Relaxed surfaces of BaAs4Ta18Mo16 (P4/mmm)

Miller indices refer to the conventional cell with roughly a = 4.6 Å, c = 32.8 Å. A slab's termination, or an adsorbate's site, needn't be the most stable one. Unless it was free, the lattice is the bulk crystal's, which may come from another functional.

A (001) slab (8 As, 2 Ba, 32 Mo and 36 Ta atoms), relaxed in r2SCAN+rVV10:
78
Lattice="6.4829 0 0 0 6.4829 0 0 0 48.6582" pbc="T T F"
Ba 0 0 8.136
As 1.617 1.617 10.294
As 4.866 1.617 10.294
As 1.617 4.866 10.294
As 4.866 4.866 10.294
Ta 3.241 0 11.524
Ta 0 3.241 11.524
Ta 3.241 3.241 11.503
Ta 0 0 11.633
Ta 1.629 1.629 13.253
Ta 4.854 1.629 13.253
Ta 1.629 4.854 13.253
Ta 4.854 4.854 13.253
Mo 0 0 14.788
Mo 3.241 0 14.786
Mo 0 3.241 14.786
Mo 3.241 3.241 14.784
Ta 1.62 1.62 16.387
Ta 4.863 1.62 16.387
Ta 1.62 4.863 16.387
Ta 4.863 4.863 16.387
Mo 0 0 18.031
Mo 3.241 0 18.033
Mo 0 3.241 18.033
Mo 3.241 3.241 18.029
Mo 1.621 1.621 19.513
Mo 4.862 1.621 19.513
Mo 1.621 4.862 19.513
Mo 4.862 4.862 19.513
Ta 0 0 21.164
Ta 3.241 0 21.166
Ta 0 3.241 21.166
Ta 3.241 3.241 21.162
Mo 1.621 1.621 22.725
Mo 4.862 1.621 22.725
Mo 1.621 4.862 22.725
Mo 4.862 4.862 22.725
Ta 0 0 24.329
Ta 3.241 0 24.329
Ta 0 3.241 24.329
Ta 3.241 3.241 24.329
Mo 1.621 1.621 25.934
Mo 4.862 1.621 25.934
Mo 1.621 4.862 25.934
Mo 4.862 4.862 25.934
Ta 0 0 27.496
Ta 3.241 0 27.492
Ta 0 3.241 27.492
Ta 3.241 3.241 27.495
Mo 1.621 1.621 29.145
Mo 4.862 1.621 29.145
Mo 1.621 4.862 29.145
Mo 4.862 4.862 29.145
Mo 0 0 30.629
Mo 3.241 0 30.625
Mo 0 3.241 30.625
Mo 3.241 3.241 30.627
Ta 1.621 1.621 32.271
Ta 4.861 1.621 32.271
Ta 1.621 4.861 32.271
Ta 4.861 4.861 32.271
Mo 0 0 33.874
Mo 3.241 0 33.872
Mo 0 3.241 33.872
Mo 3.241 3.241 33.871
Ta 1.613 1.613 35.405
Ta 4.87 1.613 35.405
Ta 1.613 4.87 35.405
Ta 4.87 4.87 35.405
Ta 3.241 3.241 37.025
Ta 3.241 0 37.134
Ta 0 3.241 37.134
Ta 0 0 37.155
As 1.625 1.625 38.364
As 4.858 1.625 38.364
As 1.625 4.858 38.364
As 4.858 4.858 38.364
Ba 3.241 3.241 40.523

A (001) slab with Ba beyond the crystal's formula (4 As, 2 Ba, 16 Mo and 18 Ta atoms), relaxed in r2SCAN+rVV10:
40
Lattice="4.5841 0 0 0 4.5841 0 0 0 48.6582" pbc="T T F"
Ba 0 0 8.008
As 2.292 0 10.266
As 0 2.292 10.266
Ta 2.292 2.292 11.517
Ta 0 0 11.581
Ta 2.292 0 13.257
Ta 0 2.292 13.257
Mo 0 0 14.79
Mo 2.292 2.292 14.79
Ta 2.292 0 16.39
Ta 0 2.292 16.39
Mo 0 0 18.035
Mo 2.292 2.292 18.039
Mo 2.292 0 19.518
Mo 0 2.292 19.518
Ta 0 0 21.166
Ta 2.292 2.292 21.169
Mo 2.292 0 22.727
Mo 0 2.292 22.727
Ta 0 0 24.329
Ta 2.292 2.292 24.329
Mo 2.292 0 25.931
Mo 0 2.292 25.931
Ta 0 0 27.492
Ta 2.292 2.292 27.489
Mo 2.292 0 29.14
Mo 0 2.292 29.14
Mo 0 0 30.623
Mo 2.292 2.292 30.62
Ta 2.292 0 32.268
Ta 0 2.292 32.268
Mo 0 0 33.868
Mo 2.292 2.292 33.868
Ta 2.292 0 35.401
Ta 0 2.292 35.401
Ta 0 0 37.078
Ta 2.292 2.292 37.141
As 2.292 0 38.392
As 0 2.292 38.392
Ba 0 0 40.65

A (001) slab with As4Mo16Ta18 beyond the crystal's formula (8 As, 1 Ba, 32 Mo and 36 Ta atoms), relaxed in r2SCAN+rVV10:
77
Lattice="4.5841 0 0 0 4.5841 0 0 0 76.7236" pbc="T T F"
As 2.292 0 7.957
As 0 2.292 7.957
Ta 0 0 9.147
Ta 2.292 2.292 9.147
Ta 2.292 0 10.87
Ta 0 2.292 10.87
Mo 0 0 12.407
Mo 2.292 2.292 12.407
Ta 2.292 0 14.003
Ta 0 2.292 14.003
Mo 0 0 15.648
Mo 2.292 2.292 15.648
Mo 2.292 0 17.128
Mo 0 2.292 17.128
Ta 0 0 18.779
Ta 2.292 2.292 18.779
Mo 2.292 0 20.336
Mo 0 2.292 20.336
Ta 0 0 21.94
Ta 2.292 2.292 21.939
Mo 2.292 0 23.541
Mo 0 2.292 23.541
Ta 0 0 25.102
Ta 2.292 2.292 25.099
Mo 2.292 0 26.751
Mo 0 2.292 26.751
Mo 0 0 28.234
Mo 2.292 2.292 28.231
Ta 2.292 0 29.877
Ta 0 2.292 29.877
Mo 0 0 31.479
Mo 2.292 2.292 31.477
Ta 2.292 0 33.01
Ta 0 2.292 33.01
Ta 0 0 34.684
Ta 2.292 2.292 34.745
As 2.292 0 35.97
As 0 2.292 35.97
Ba 0 0 38.362
As 2.292 0 40.753
As 0 2.292 40.753
Ta 0 0 42.039
Ta 2.292 2.292 41.979
Ta 2.292 0 43.714
Ta 0 2.292 43.714
Mo 0 0 45.245
Mo 2.292 2.292 45.246
Ta 2.292 0 46.846
Ta 0 2.292 46.846
Mo 0 0 48.49
Mo 2.292 2.292 48.493
Mo 2.292 0 49.972
Mo 0 2.292 49.972
Ta 0 0 51.621
Ta 2.292 2.292 51.624
Mo 2.292 0 53.183
Mo 0 2.292 53.183
Ta 0 0 54.783
Ta 2.292 2.292 54.785
Mo 2.292 0 56.387
Mo 0 2.292 56.387
Ta 0 0 57.944
Ta 2.292 2.292 57.944
Mo 2.292 0 59.596
Mo 0 2.292 59.596
Mo 0 0 61.076
Mo 2.292 2.292 61.075
Ta 2.292 0 62.721
Ta 0 2.292 62.721
Mo 0 0 64.317
Mo 2.292 2.292 64.316
Ta 2.292 0 65.854
Ta 0 2.292 65.854
Ta 0 0 67.576
Ta 2.292 2.292 67.576
As 2.292 0 68.766
As 0 2.292 68.766
